Relaxed structures: I4/mmm Ba2ZrO4(001) on C2/m Ga2O3(100)

2 cells of Ba2ZrO4(001) on 2 of Ga2O3(100), with [110] along [001]; the film is strained by +2.8% and −1.8% in the plane and +0.0% along its normal. The learned potential PET-MAD placed the film on the substrate, for up to three pairs of terminations. DFT then relaxed up to 6 Å on each side of the interface, with the rest of the substrate held and the rest of the film rigid, and the same atoms of each slab alone.

The interface (12 Ba, 32 Ga, 72 O and 6 Zr atoms), relaxed in r2SCAN+rVV10:
122
Lattice="0 5.807 0 -6.0793 0 0 0 0 56" pbc="T T F"
O -4.562 1.219 7.127
O -1.522 1.219 7.127
O -4.56 4.522 7.146
O -1.52 4.522 7.146
Ga -3.042 5.777 7.404
Ga -0.002 5.777 7.404
Ga -4.56 2.866 8.005
Ga -1.52 2.866 8.005
O -3.04 2.854 9.067
O 0 2.854 9.067
O -3.04 5.8 9.295
O 0 5.8 9.295
Ga -4.559 5.769 10.31
Ga -1.52 5.769 10.31
Ga -3.042 2.958 11.016
Ga -0.002 2.958 11.016
O -4.561 1.573 11.22
O -1.521 1.573 11.22
O -4.561 4.153 11.151
O -1.522 4.153 11.151
O -3.04 2.749 13.039
O 0 2.749 13.039
O -3.04 0.141 13.127
O 0 0.141 13.127
Ga -4.559 1.353 13.207
Ga -1.52 1.353 13.207
Ga -3.04 4.341 14.015
Ga 0 4.341 14.015
O -4.559 1.485 15.137
O -1.52 1.485 15.137
O -4.559 4.299 15.054
O -1.52 4.299 15.054
Ga -3.04 1.442 16.176
Ga 0 1.442 16.176
Ga -4.559 4.431 16.984
Ga -1.52 4.431 16.984
O -3.04 5.643 17.064
O 0 5.643 17.064
O -3.04 3.035 17.152
O 0 3.035 17.152
O -4.559 4.206 18.98
O -1.52 4.206 18.98
O -4.559 1.599 19.069
O -1.52 1.599 19.069
Ga -3.04 2.811 19.148
Ga 0 2.811 19.148
Ga -4.559 5.799 19.956
Ga -1.52 5.799 19.956
O -3.04 5.756 20.995
O 0 5.756 20.995
O -3.04 2.943 21.079
O 0 2.943 21.079
Ga -4.559 2.9 22.118
Ga -1.52 2.9 22.118
Ga -3.04 0.081 22.925
Ga 0 0.081 22.925
O -4.559 1.293 23.005
O -1.52 1.293 23.005
O -4.559 4.492 23.093
O -1.52 4.492 23.093
O -3.026 5.664 24.915
O -0.015 5.664 24.919
O -3.026 3.076 24.991
O -0.014 3.08 25.001
Ga -4.558 4.264 25.085
Ga -1.522 4.287 25.102
Ga -2.965 1.464 25.853
Ga -0.076 1.464 25.856
O -4.559 1.43 26.755
O -1.522 1.435 26.975
O -4.55 4.384 27.024
O -1.527 4.379 27.068
Ga -6.06 4.366 28.066
Ga -3.057 4.368 28.099
Ga -4.562 1.45 28.562
O -6.031 0.17 29.03
O -6.028 2.742 29.002
O -3.092 2.738 29.025
O -3.089 0.177 29.051
Ga -1.514 1.465 29.196
O -1.473 1.49 31.146
Ba -1.326 4.393 31.336
O -4.704 4.321 31.441
Ba -4.491 1.522 31.521
O -6.061 0.049 33.43
O -2.995 0.045 33.356
Zr -1.477 1.487 33.43
O -2.991 2.926 33.383
Zr -4.506 4.396 33.395
O -6.063 2.915 33.465
Ba -4.51 1.49 35.402
Ba -1.482 4.391 35.38
O -1.551 1.464 35.496
O -4.519 4.385 35.565
O -4.527 1.483 38.002
O -1.487 4.386 38.002
Ba -1.487 1.484 38.139
Ba -4.527 4.388 38.139
O -6.046 0.031 40.12
O -3.009 0.033 40.118
Zr -4.528 1.484 40.119
O -6.048 2.937 40.118
O -3.006 2.934 40.12
Zr -1.488 4.388 40.119
Ba -1.487 1.485 42.099
Ba -4.527 4.388 42.099
O -4.527 1.484 42.237
O -1.487 4.388 42.237
O -1.492 1.486 44.691
O -4.532 4.389 44.691
Ba -4.529 1.487 44.837
Ba -1.489 4.39 44.837
O -6.053 0.031 46.832
O -3.01 0.033 46.833
Zr -1.488 1.486 46.838
O -6.049 2.936 46.833
O -3.014 2.934 46.832
Zr -4.527 4.389 46.838
Ba -4.518 1.489 48.773
Ba -1.479 4.392 48.773
O -1.497 1.482 48.898
O -4.537 4.385 48.898

The strained slab of I4/mmm Ba2ZrO4(001) alone (12 Ba, 24 O and 6 Zr atoms), relaxed in r2SCAN+rVV10:
42
Lattice="0 5.807 0 -6.0793 0 0 0 0 30.72" pbc="T T F"
O -1.236 1.519 6.584
O -4.785 4.345 6.584
Ba -4.644 1.506 6.687
Ba -1.376 4.378 6.688
O -3.017 0.04 8.504
O -3.004 2.943 8.533
Zr -1.493 1.486 8.635
Zr -4.526 4.391 8.635
O -6.056 0.028 8.735
O -6.045 2.932 8.768
Ba -4.482 1.484 10.633
Ba -1.536 4.391 10.633
O -1.644 1.47 10.762
O -4.377 4.402 10.762
O -4.527 1.485 13.236
O -1.487 4.389 13.236
Ba -1.487 1.487 13.373
Ba -4.527 4.39 13.373
O -6.046 0.033 15.354
O -3.008 0.036 15.352
Zr -4.527 1.487 15.353
O -6.048 2.939 15.352
O -3.006 2.937 15.354
Zr -1.488 4.39 15.353
Ba -1.487 1.487 17.333
Ba -4.526 4.391 17.333
O -4.526 1.487 17.471
O -1.487 4.39 17.471
O -1.492 1.488 19.925
O -4.532 4.391 19.925
Ba -4.528 1.489 20.071
Ba -1.489 4.393 20.071
O -6.053 0.033 22.066
O -3.01 0.035 22.067
Zr -1.487 1.488 22.072
O -6.049 2.939 22.067
O -3.013 2.936 22.066
Zr -4.527 4.391 22.072
Ba -4.518 1.491 24.007
Ba -1.478 4.394 24.007
O -1.497 1.484 24.132
O -4.537 4.387 24.132
